Relaxed structures: La3Co on amorphous ZrO2

The learned potential PET-MAD made the oxide and the electrode by melting and quenching. DFT then relaxed the atoms toward forces of 0.1 eV/Å.

A periodic stack of oxide and electrode (Co10La30O84Zr42), relaxed in r2SCAN:
166
Lattice="10.5 0 0 0 10.5 0 0 0 24.9688" pbc="T T T"
Zr 3.301 2.513 0.04
Zr 3.626 9.36 0.049
Zr 1.165 5.627 0.251
Zr 9.497 9.001 0.469
Zr 6.832 0.759 0.629
Zr 10.005 2.105 0.717
O 8.289 7.335 0.808
O 5.267 2.323 0.866
O 5.083 8.096 0.958
O 0.163 0.134 1.189
O 7.986 2.491 1.195
O 0.442 3.839 1.214
O 4.838 5.431 1.196
O 0.298 7.402 1.194
O 3.311 0.525 1.353
Zr 6.438 4.081 1.44
O 7.795 9.615 1.483
O 2.626 8.688 2.001
O 2.939 2.972 2.054
O 2.092 5.674 2.176
Zr 6.929 7.868 2.236
Zr 3.829 6.925 2.268
O 7.441 5.534 2.4
O 5.951 0.456 2.596
Zr 1.648 10.44 2.58
Zr 4.409 1.786 2.93
Zr 1.404 3.807 3.118
O 0.361 1.971 3.193
Zr 0.904 7.172 3.221
O 5.649 3.422 3.268
O 5.428 7.11 3.47
O 0.414 9.144 3.498
O 0.004 5.337 3.74
O 8.404 7.594 3.763
O 8.673 0.108 3.971
O 2.889 0.674 4.045
Zr 8.453 5.494 4.127
O 2.774 7.12 4.119
O 8.373 3.441 4.283
Zr 6.716 0.051 4.561
O 2.645 3.694 4.696
O 5.17 1.56 4.928
Zr 9.535 1.76 4.877
Zr 9.502 8.933 5.124
Zr 6.466 3.245 5.224
O 6.716 5.333 5.329
Zr 6.297 7.633 5.313
O 5.11 9.417 5.296
O 0.494 7.47 5.389
Zr 3.739 0.275 5.879
O 7.652 1.609 5.886
O 10.303 0.146 5.999
O 7.581 9.207 5.994
O 0.098 3.054 6.146
Zr 2.54 7.306 6.108
Zr 1.966 3.476 6.548
O 4.563 7.086 6.534
O 2.665 9.272 6.731
O 2.053 5.528 6.933
O 2.72 1.629 7.064
O 5.777 3.246 7.126
La 10.002 5.936 7.266
La 5.679 5.426 7.797
La 0.864 10.418 8.003
La 7.826 8.933 8.42
La 7.558 2.017 8.463
Co 10.313 7.362 9.1
La 4.1 8.622 9.067
La 3.96 2.285 9.259
La 2.27 5.819 9.46
Co 9.004 0.733 9.991
Co 5.607 7.436 10.227
La 0.15 3.223 10.295
La 7.902 5.99 10.331
Co 6.087 2.945 11.044
La 10.233 9.171 11.072
Co 2.076 3.674 11.42
La 6.35 10.277 11.57
La 2.155 0.643 11.741
La 4.807 4.893 11.865
La 0.446 6.231 12.452
La 7.857 2.877 12.609
La 3.872 8.09 13.004
Co 2.68 4.473 13.591
La 4.517 2.087 13.723
La 7.5 7.098 13.71
Co 1.02 8.947 13.664
La 9.003 10.474 14.12
La 0.798 3.088 14.15
Co 5.886 9.905 14.261
Co 9.879 7.427 14.489
Co 9.266 2.104 15.239
La 1.93 10.08 15.33
La 1.783 6.445 15.66
La 5.143 5.11 16.085
La 8.688 4.67 16.154
La 5.469 8.915 16.386
La 6.747 1.635 16.541
La 2.904 3.057 16.704
La 9.17 8.047 17.05
La 10.245 1.168 17.902
O 6.91 3.625 17.91
O 2.544 5.448 17.857
O 0.681 7.224 18.241
O 5.704 0.105 18.322
O 7.142 8.365 18.345
O 1.199 3.094 18.54
Zr 0.445 5.131 18.502
O 5.265 5.693 18.49
O 8.724 5.809 18.518
O 3.901 2.036 18.835
O 8.171 1.554 19.036
O 3.231 8.597 18.988
O 1.778 0.44 19.158
Zr 5.253 3.621 19.249
Zr 1.141 8.921 19.174
Zr 3.579 6.549 19.299
Zr 3.939 0.035 19.404
Zr 7.015 6.586 19.387
Zr 7.421 10.18 19.378
Zr 8.434 3.626 19.472
O 9.54 9.527 19.472
Zr 2.259 2.479 20.094
O 3.468 4.201 20.211
O 10.186 4.552 20.341
O 6.815 4.691 20.337
O 5.303 7.392 20.432
O 5.729 2.492 20.988
O 7.834 7.696 20.981
O 5.292 10.168 20.959
O 2.766 6.465 21.079
O 0.916 8.388 21.195
O 3.07 0.89 21.33
O 8.582 2.863 21.451
Zr 9.473 8.876 21.534
O 7.74 10.181 21.605
O 1.423 3.015 21.939
Zr 6.009 8.454 21.941
O 10.317 0.246 22.132
Zr 3.063 4.673 22.334
O 8.291 5.208 22.349
Zr 6.605 3.951 22.371
Zr 10.132 4.251 22.431
O 5.048 5.264 22.45
Zr 5.053 1.143 22.527
Zr 8.587 1.279 22.691
Zr 2.207 7.546 22.742
Zr 1.654 0.741 22.907
O 1.202 5.712 22.932
O 4.165 8.271 23.04
O 4.21 2.928 23.104
O 6.784 2.059 23.382
O 6.494 7.366 23.538
O 9.358 8.174 23.513
O 9.679 2.715 23.741
O 3.533 0.665 23.849
O 1.781 9.378 23.821
Zr 8.201 6.351 24.048
O 5.769 10.276 24.128
Zr 4.748 6.341 24.21
O 6.739 4.821 24.446
O 9.847 5.262 24.375
O 2.793 4.452 24.52
O 8.709 0.414 24.559
O 1.405 1.83 24.562
O 2.827 7.129 24.887

A periodic stack of oxide and electrode (Co10La30O84Zr42), relaxed in r2SCAN:
166
Lattice="10.5 0 0 0 10.5 0 0 0 25.8646" pbc="T T T"
Zr 7.295 0.584 0.09
Zr 7.344 5.204 0.26
Zr 2.244 2.954 0.695
Zr 9.45 8.533 1.046
O 2.843 0.949 1.099
O 0.542 1.61 1.083
O 3.515 6.413 1.086
O 5.487 0.649 1.202
Zr 9.477 2.832 1.158
O 0.604 6.77 1.427
O 0.698 3.99 1.69
Zr 2.376 8.151 1.681
O 7.623 2.279 1.849
O 5.995 4.819 1.787
O 8.456 10.313 1.758
O 0.692 9.317 1.94
O 3.618 3.371 2.049
O 8.678 4.64 2.171
O 8.55 7.578 2.552
O 3.557 9.598 2.639
Zr 4.094 1.169 2.78
Zr 4.058 5.419 2.809
Zr 0.743 0.601 2.932
Zr 0.042 5.422 2.927
Zr 7.016 3.877 3.24
Zr 7.579 0.643 3.412
O 9.645 1.63 3.493
O 5.79 1.969 3.473
O 2.864 7.397 3.57
O 6.29 9.488 3.566
O 2.123 4.981 3.72
O 5.344 6.849 3.668
O 2.228 1.669 3.791
O 5.234 4.245 4.341
Zr 7.54 7.954 4.256
Zr 4.463 8.732 4.348
O 0.129 6.791 4.471
O 10.307 4.064 4.595
O 7.602 5.621 4.606
O 8.556 9.803 4.652
O 4.291 0.411 4.856
O 7.597 2.426 4.855
O 0.779 10.196 4.87
Zr 1.958 3.926 5.438
Zr 1.906 7.021 5.476
Zr 9.52 2.368 5.621
Zr 5.48 2.485 5.589
Zr 5.484 5.819 5.745
Zr 2.423 0.656 5.815
O 5.945 7.894 5.833
O 3.431 5.662 5.896
Zr 9.286 5.653 5.883
O 3.072 8.8 5.888
O 3.486 2.664 6.136
O 8.679 7.679 6.061
O 1.004 2.216 6.3
Zr 9.957 9.401 6.294
O 0.963 5.298 6.564
O 9.227 0.795 6.946
O 8.978 3.812 6.889
O 0.791 7.889 6.98
O 6.068 2.088 7.447
La 7.117 7.779 7.998
La 7.262 4.321 8.414
La 2.62 8.947 8.357
La 7.387 0.59 8.511
La 4.04 3.047 8.638
La 0.523 1.393 8.832
La 0.352 6.096 8.812
Co 2.718 0.949 9.87
La 4.604 6.4 10.392
Co 2.308 6.353 10.573
Co 8.184 6.541 10.787
La 8.687 8.713 10.915
La 4.829 0.181 11.175
Co 5.54 3.33 11.376
La 7.771 3.335 11.497
La 2.783 3.365 11.792
La 1.79 9.201 11.89
La 0.22 5.929 12.303
La 6.573 6.852 13.136
La 3.276 6.677 13.92
Co 4.22 8.961 13.873
La 6.274 0.022 14.175
La 9.521 1.167 14.38
La 5.467 3.593 14.502
La 2.626 0.759 14.689
La 9.522 8.305 14.886
La 8.995 4.473 15.011
Co 0.648 6.604 15.312
Co 7.217 5.925 15.497
Co 7.134 1.697 16.038
Co 0.729 1.014 16.093
La 1.597 4.123 16.338
La 5.612 7.624 16.597
La 2.004 8.403 16.909
Co 7.285 9.746 17.1
La 5.236 0.457 17.724
La 7.097 3.503 17.66
La 9.117 6.84 17.799
La 9.115 0.361 18.268
La 1.748 0.875 18.612
O 1.355 4.538 18.589
O 5.108 8.378 18.817
O 2.108 7.406 19.142
O 8.745 2.683 19.407
O 6.062 2.093 19.483
O 4.05 4.078 19.487
O 9.021 8.594 19.626
Zr 10.319 3.999 19.831
Zr 2.76 5.545 19.758
Zr 6.953 8.813 19.829
O 9.953 6.104 20.036
Zr 0.492 8.351 20.244
Zr 3.588 8.792 20.188
O 0.999 2.475 20.49
O 7.864 0.246 20.594
Zr 4.379 2.481 20.575
O 0.225 0.003 20.698
O 3.178 0.717 20.668
O 7.133 6.851 20.713
O 4.16 6.697 20.83
Zr 7.528 2.319 21.018
O 5.339 9.496 21.056
O 1.613 5.084 21.299
O 8.828 4.056 21.675
O 2.091 8.592 21.688
O 5.89 4.011 21.775
Zr 9.018 6.284 21.863
Zr 1.626 1.29 21.97
Zr 5.684 6.097 21.987
O 5.681 1.594 22.095
Zr 9.229 10.154 22.147
O 9.894 8.12 22.202
O 3.247 2.915 22.344
O 8.665 1.625 22.64
O 7.411 9.312 22.839
Zr 5.519 10.168 22.921
Zr 2.113 4.528 23.175
O 7.47 6.336 23.21
O 0.763 2.832 23.282
O 5.161 7.67 23.344
O 0.58 10.484 23.252
O 10.269 5.378 23.353
O 3.47 10.322 23.528
Zr 5.179 3.072 23.686
Zr 9.362 3.31 23.665
O 4.198 5.09 23.676
Zr 1.758 8.838 23.73
O 2.099 6.708 23.951
O 5.883 1.275 24.491
Zr 7.159 7.969 24.483
O 6.718 3.957 24.684
Zr 4.041 6.816 24.925
O 3.649 2.432 25.009
O 5.803 9.485 25.035
O 0.35 8.201 25.135
O 1.724 4.528 25.224
Zr 0.299 6.128 25.231
O 8.734 1.904 25.292
O 8.363 9.417 25.35
Zr 4.128 0.354 25.534
O 9.351 4.352 25.525
O 6.012 6.655 25.639
O 3.102 8.745 25.603
O 8.654 6.85 25.704

A periodic stack of oxide and electrode (Co10La30O84Zr42), relaxed in r2SCAN:
166
Lattice="10.5 0 0 0 10.5 0 0 0 25.7071" pbc="T T T"
Zr 7.9 9.739 0.085
Zr 4.356 4.357 0.182
O 2.128 8.349 0.285
Zr 7.943 2.533 0.435
O 9.904 3.517 0.386
O 1.267 1.306 0.84
O 9.861 8.975 0.809
O 9.075 0.867 0.85
O 8.156 6.268 1.114
O 6.548 0.647 1.228
O 3.82 0.166 1.382
O 0.429 6.184 1.399
O 4.065 5.846 1.564
Zr 6.058 6.831 1.611
O 4.845 8.426 1.69
O 1.782 3.724 1.824
O 7.416 8.651 1.856
Zr 2.892 1.94 2.194
O 7.576 3.354 2.195
Zr 9.453 7.504 2.239
Zr 2.703 8.867 2.215
Zr 10.478 0.26 2.288
O 4.396 3.483 2.326
Zr 10.224 4.238 2.304
Zr 5.731 9.905 2.787
O 0.693 8.66 2.983
O 2.042 0.255 3.13
Zr 2.853 5.087 3.118
O 10.349 2.345 3.16
O 9.135 5.563 3.337
O 6.354 6.4 3.506
O 2.712 7.078 3.482
O 4.822 1.204 3.575
Zr 6.107 2.883 3.608
O 4.083 9.235 3.973
O 0.893 4.68 4.107
O 9.615 10.39 4.122
O 2.683 2.557 4.332
O 9.154 7.793 4.402
O 7.367 1.663 4.518
O 6.777 9.455 4.476
Zr 3.244 0.383 4.896
O 3.539 5.156 5.012
Zr 0.531 2.598 5.093
Zr 6.979 7.491 5.056
Zr 0.461 9.052 5.063
Zr 9.894 5.892 5.159
O 1.21 0.675 5.505
O 5.824 3.602 5.506
Zr 3.298 7.282 5.486
Zr 8.222 0.039 5.616
O 0.903 7.096 5.761
O 9.546 3.953 5.901
O 5.233 7.268 6.045
O 2.456 9.142 5.976
Zr 3.569 3.488 6.232
Zr 7.846 2.878 6.309
O 8.111 6.332 6.34
O 3.809 1.311 6.61
O 9.845 9.583 6.723
O 1.65 3.193 6.799
O 7.308 1.038 7.194
La 5.943 5.524 7.733
La 1.456 0.399 7.789
O 4.463 3.541 8.057
La 9.223 7.858 8.178
La 5.366 1.371 8.43
La 0.047 3.997 8.423
La 8.803 0.732 9.268
La 2.514 7.134 9.663
Co 0.257 9.024 10.229
La 3.44 3.829 10.301
Co 5.958 5.981 10.376
La 5.696 8.777 10.595
La 7.335 3.677 10.714
Co 1.225 5.152 10.941
Co 7.189 1.09 11.228
La 9.211 6.528 11.176
La 1.98 10.263 11.176
La 0.266 2.984 11.718
Co 3.956 8.739 12.449
La 5.327 5.94 12.603
La 8.889 9.78 12.65
La 5.204 1.084 12.87
La 1.7 7.202 13.26
Co 10.177 4.978 13.457
La 8.462 2.686 14.166
La 2.711 3.606 14.325
La 8.796 6.54 14.719
La 4.907 8.517 14.745
La 1.349 0.544 14.797
Co 0.204 3.348 15.11
Co 0.295 8.701 15.057
Co 4.173 1.276 15.707
Co 3.884 5.749 16.287
La 1.129 5.674 16.419
La 5.547 4.276 16.492
La 6.054 0.644 16.814
La 9.296 9.468 16.853
La 2.519 8.763 17.215
La 9.34 2.955 17.771
La 6.312 7.411 17.847
La 2.971 2.259 18.019
O 1.774 6.652 18.534
O 4.674 3.967 18.942
O 2.472 0.018 19.04
O 4.191 7.84 19.041
O 5.082 1.17 19.104
Zr 3.631 5.846 19.111
O 10.495 8.904 19.123
O 0.639 2.523 19.225
O 7.643 3.7 19.406
Zr 0.514 0.351 19.696
Zr 4.319 9.797 19.661
O 7.297 6.662 20.031
Zr 0.615 7.175 20.083
Zr 5.861 2.794 20.166
O 10.197 5.193 20.337
Zr 8.363 9.099 20.3
O 6.136 9.149 20.521
O 2.279 4.935 20.63
Zr 8.232 4.997 20.863
Zr 0.797 3.498 21.054
O 2.021 8.242 21.052
O 9.55 0.101 21.225
O 4.651 6.034 21.15
O 1.433 1.429 21.329
O 9.572 7.7 21.332
O 4.195 2.876 21.526
O 3.92 10.392 21.649
O 6.684 1.439 21.707
O 6.625 4.069 21.719
Zr 6.218 7.285 21.71
O 9.482 3.131 21.911
Zr 3.442 4.976 22.411
O 7.605 9.024 22.385
Zr 2.974 1.571 22.602
Zr 5.911 10.22 22.647
O 7.712 6.274 22.717
Zr 2.818 8.607 22.828
Zr 9.31 1.278 22.88
O 1.955 3.467 22.921
O 4.86 8.318 22.852
Zr 9.318 8.07 23.32
Zr 6.289 2.937 23.351
O 2.709 6.602 23.408
O 4.874 1.375 23.592
O 4.717 4.268 23.8
O 0.884 8.371 23.765
O 0.439 1.582 24.043
O 2.635 10.389 23.963
O 7.699 1.395 24.151
O 9.439 9.979 24.159
O 9.972 6.286 24.342
O 7.818 3.878 24.436
O 6.032 9.886 24.716
O 7.874 7.933 24.789
Zr 7.943 5.832 24.88
Zr 1.306 6.653 25.182
Zr 0.869 10.068 25.214
Zr 1.278 2.997 25.324
O 2.297 4.848 25.259
Zr 4.947 0.884 25.596
O 5.864 2.772 25.627
O 5.979 5.677 25.605
O 3.328 2.442 25.694

A periodic stack of oxide and electrode (Co10La30O84Zr42), relaxed in r2SCAN:
166
Lattice="10.5 0 0 0 10.5 0 0 0 25.5398" pbc="T T T"
Zr 7.358 8.815 0.066
Zr 4.038 0.589 0.213
O 6.357 4.051 0.308
Zr 8.09 5.34 0.33
O 8.868 3.244 0.363
O 8.218 0.128 0.451
Zr 7.151 2.007 0.499
Zr 4.768 5.437 0.599
O 3.77 7.118 0.681
O 0.127 1.499 1.008
O 8.808 7.315 1.221
O 0.741 4.07 1.258
O 5.345 1.706 1.381
O 0.258 9.336 1.421
O 2.758 1.705 1.519
O 3.237 9.699 1.476
O 3.52 4.353 1.726
O 0.894 6.797 1.705
O 6.27 9.102 1.995
O 5.769 6.328 2.232
O 8.331 4.757 2.266
Zr 4.394 8.097 2.284
Zr 1.507 0.332 2.409
Zr 9.679 2.953 2.389
O 7.887 1.846 2.514
Zr 1.754 5.187 2.684
Zr 10.003 7.915 2.903
Zr 4.041 2.596 2.969
Zr 7.077 10.464 3.309
O 3.247 6.672 3.471
O 8.846 9.541 3.503
O 0.136 1.46 3.56
Zr 6.99 5.528 3.623
O 0.167 4.203 3.688
O 5.572 3.967 3.809
O 5.511 1.249 3.893
O 3.817 9.13 3.979
O 2.755 1.211 4.08
O 8.54 6.873 4.135
O 0.927 9.342 4.057
O 2.761 4.021 4.183
O 0.682 6.704 4.338
Zr 2.416 7.952 4.895
Zr 9.9 0.156 5.043
O 8.068 4.191 4.996
O 6.421 9.458 5.014
O 8.098 1.159 5.17
Zr 6.554 2.629 5.199
Zr 4.22 0.283 5.349
Zr 9.839 5.318 5.259
O 6.093 6.39 5.34
Zr 4.241 4.958 5.386
Zr 1.944 2.634 5.625
Zr 7.486 7.939 5.858
O 3.09 6.509 6.229
O 0.507 1.215 6.385
O 0.558 4.181 6.428
O 3.117 9.284 6.408
O 9.119 9.287 6.381
O 5.662 1.234 6.579
O 5.721 3.952 6.55
O 8.96 6.369 6.769
La 7.474 0.258 7.601
La 7.152 5.221 7.818
La 4.504 7.841 7.996
La 4.285 2.654 8.055
La 1.893 5.339 8.083
La 1.78 10.439 8.084
La 10.1 2.696 8.421
Co 6.937 8.099 8.496
La 9.236 8.007 8.739
Co 1.637 2.775 9.551
Co 0.18 0.533 10.222
Co 3.457 8.29 10.623
La 5.734 9.875 10.848
La 1.202 8.177 10.992
La 6.939 2.936 11.082
La 3.841 5.401 11.206
La 2.911 0.901 11.41
La 7.114 6.637 11.737
La 9.223 0.179 11.944
La 0.442 3.689 11.88
Co 6.938 1.643 12.933
La 3.68 8.203 13.391
Co 5.106 0.258 13.551
Co 5.895 5.973 13.565
La 4.658 3.144 13.779
La 9.726 7.336 14.031
La 8.2 3.943 14.335
La 1.319 0.848 14.505
La 2.055 5.143 14.885
La 6.611 9.669 14.911
Co 7.703 6.992 14.968
Co 3.469 0.596 15.185
Co 0.312 3.854 15.418
La 5.816 6.041 16.643
La 9.216 2.126 17.202
La 2.419 9.317 17.155
La 5.577 1.983 17.253
La 2.193 2.589 17.311
La 9.491 5.768 17.383
La 9.209 9.136 17.392
O 5.154 6.694 18.829
O 7.587 2.038 19.018
O 7.683 5.811 18.987
O 0.435 9.149 18.971
O 2.632 0.762 19.062
O 0.314 2.367 19.058
O 2.923 8.249 19.208
O 5.259 3.814 19.332
O 5.241 0.854 19.383
O 0.411 6.045 19.372
O 2.597 4.112 19.469
Zr 7.338 3.898 19.728
Zr 7.221 0.158 19.814
Zr 0.682 0.57 19.937
Zr 4.124 5.524 20.006
Zr 0.56 4.097 20.097
Zr 6.834 7.331 20.052
Zr 3.831 2.368 20.168
Zr 1.163 7.723 20.229
O 8.275 8.819 20.182
Zr 3.86 9.804 20.213
O 5.659 8.954 20.722
O 9.351 0.658 20.902
O 9.038 3.941 21.001
O 1.756 2.163 21.233
O 5.709 5.951 21.286
O 2.814 6.621 21.313
O 1.965 9.668 21.264
O 6.701 2.99 21.608
O 4.196 0.996 21.7
O 7.088 0.229 21.9
O 3.917 3.783 21.907
O 0.747 5.054 21.995
O 8.059 6.888 21.961
O 0.097 8.093 21.98
Zr 8.83 9.081 22.279
Zr 8.421 1.92 22.35
Zr 9.286 5.234 22.637
Zr 5.338 9.909 22.864
Zr 2.692 1.845 23.039
Zr 2.633 5.291 22.956
Zr 2.506 8.637 23.045
Zr 6.198 6.756 23.201
O 4.515 7.98 23.243
Zr 5.711 3.5 23.321
O 9.265 0.291 23.394
O 9.642 3.236 23.381
O 7.049 8.672 23.479
O 7.361 4.932 23.565
O 3.346 10.399 23.835
O 7.085 2.065 23.991
O 2.034 3.693 24.008
O 4.632 5.288 23.975
O 1.88 6.764 24.056
O 1.103 1.33 24.234
O 4.351 2.254 24.272
O 9.257 8.539 24.587
O 1.223 9.129 24.583
O 9.802 5.679 24.662
Zr 0.375 3.099 25.037
O 5.698 10.112 25.058
Zr 10.236 10.45 25.151
O 6.618 6.781 25.282
Zr 0.359 7.428 25.379

A periodic stack of oxide and electrode (Co10La30O84Zr42), relaxed in r2SCAN:
166
Lattice="10.5 0 0 0 10.5 0 0 0 25.5276" pbc="T T T"
Zr 1.989 8.043 0.187
Zr 4.772 0.615 0.262
Zr 2.128 2.671 0.314
Zr 9.646 0.215 0.413
Zr 9.952 5.771 0.498
O 0.569 9.314 0.543
O 3.288 4.315 0.659
Zr 7.463 2.861 0.773
O 0.778 4.111 1.132
O 3.567 6.782 1.21
O 3.342 9.468 1.154
O 6.258 6.962 1.252
O 5.982 9.553 1.284
O 0.747 1.427 1.354
O 3.424 1.614 1.519
O 5.929 4.24 1.61
O 8.71 4.322 1.628
O 0.956 6.811 1.573
O 8.616 9.502 1.82
O 6.04 1.595 1.903
O 8.623 1.571 2.014
O 8.98 6.79 2.018
Zr 2.257 5.313 2.231
Zr 4.757 8.156 2.335
Zr 10.201 2.884 2.722
Zr 7.254 5.815 2.663
Zr 2.34 0.309 2.768
Zr 7.171 0.09 2.872
Zr 9.477 8.315 3.333
Zr 5.335 2.957 3.402
O 3.53 4.065 3.43
O 0.534 4.63 3.503
O 0.686 9.669 3.59
O 5.391 6.46 3.701
O 3.408 9.114 3.662
O 1.318 1.935 3.776
O 5.948 9.149 3.839
O 3.967 1.279 3.916
O 7.062 4.136 3.895
O 2.458 6.473 4.022
O 7.916 7.155 4.186
O 6.551 1.412 4.433
O 8.591 10.017 4.45
O 9.344 2.507 4.62
O 0.028 7.479 4.896
Zr 2.005 8.444 5.065
Zr 0.136 0.673 5.236
Zr 3.978 5.482 5.157
Zr 0.699 5.608 5.229
Zr 2.8 2.442 5.278
Zr 4.432 10.191 5.255
O 4.779 3.512 5.486
Zr 6.4 7.605 5.521
Zr 8.056 4.012 5.666
O 2.208 4.36 5.839
O 4.372 7.441 5.87
Zr 7.546 0.66 6.087
O 6.809 5.608 6.334
O 9.742 4.862 6.402
O 0.867 9.588 6.385
O 6.137 9.611 6.354
O 1.209 1.929 6.519
O 3.934 1.204 6.645
O 9.33 0.492 6.917
O 7.443 2.63 6.907
La 9.985 8.25 7.737
La 5.207 2.867 7.9
La 0.885 3.909 8.137
La 2.091 0.278 8.161
La 3.457 7.206 8.192
La 6.714 5.99 8.711
La 5.843 9.578 8.78
Co 3.613 5.023 9.076
La 8.761 1.124 9.213
Co 0.287 9.132 9.755
Co 0.459 2.253 10.28
La 2.864 3.17 10.917
La 1.151 6.499 10.99
La 8.593 8.16 11.152
Co 5.999 8.32 11.417
La 8.59 3.781 11.626
La 4.791 5.768 11.696
Co 7.149 10.425 11.698
La 3.845 9.268 11.752
La 0.308 0.543 11.972
La 5.787 1.704 12.054
Co 2.621 6.604 13.017
Co 8.048 3.623 13.89
La 7.83 6.379 13.985
La 7.83 0.128 14.147
La 0.637 4.02 14.146
La 0.7 7.931 14.509
La 4.477 7.447 14.7
La 4.973 3.735 14.783
Co 9.789 5.434 15.606
La 2.818 0.346 15.675
Co 5.569 1.593 15.787
Co 2.796 8.821 16.616
La 8.185 2.931 16.737
La 1.501 5.832 17.322
La 6.041 10.308 17.334
La 8.432 6.68 17.545
La 4.896 6.804 17.909
La 10.106 10.255 18.348
O 8.009 0.764 18.404
La 3.922 2.754 18.473
O 8.187 4.502 18.626
O 1.791 0.776 18.808
O 10.347 6.254 19.069
Zr 2.911 9.371 19.066
O 9.871 2.34 19.228
O 2.917 7.149 19.236
O 1.509 3.935 19.365
O 5.143 9.069 19.443
O 6.721 6.514 19.551
O 4.548 4.793 19.652
O 8.702 8.491 19.728
Zr 9.9 4.356 19.838
O 6.154 2.352 19.937
Zr 6.657 4.433 19.98
O 1.052 9.153 20.243
Zr 8.165 1.636 20.288
Zr 1.244 2.076 20.291
Zr 10.289 7.578 20.627
Zr 6.596 8.262 20.648
O 3.32 2.147 20.695
Zr 3.304 5.936 20.805
Zr 4.981 0.448 20.855
O 7.112 10.361 21.145
O 9.848 0.649 21.249
O 4.737 7.122 21.541
O 1.501 6.694 21.625
O 3.297 9.88 21.558
O 0.077 3.511 21.651
O 9.442 5.911 21.666
O 6.785 4.707 22.05
O 2.652 4.509 22.146
O 1.53 1.415 22.297
O 10.08 8.66 22.422
Zr 1.308 9.855 22.359
O 5.076 1.724 22.496
O 8.083 1.924 22.591
O 7.411 8.012 22.631
Zr 8.548 9.95 22.683
Zr 3.235 2.638 22.784
Zr 0.845 5.24 22.94
Zr 4.352 8.529 22.969
Zr 8.014 5.897 23.238
Zr 10.074 2.261 23.265
Zr 6.397 3.006 23.264
O 10.35 0.299 23.843
O 2.362 8.791 23.776
O 4.582 3.962 23.881
O 1.357 3.294 24.018
O 9.567 4.732 24.005
O 5.447 6.946 24.309
O 5.313 9.619 24.357
O 3.29 1.464 24.544
O 1.046 6.393 24.601
O 6.996 4.457 24.727
O 8.103 9.855 24.678
O 6.228 1.854 24.967
O 8.42 6.929 24.955
O 9.099 2.178 25.112
Zr 6.816 8.297 25.214
Zr 5.026 5.232 25.457
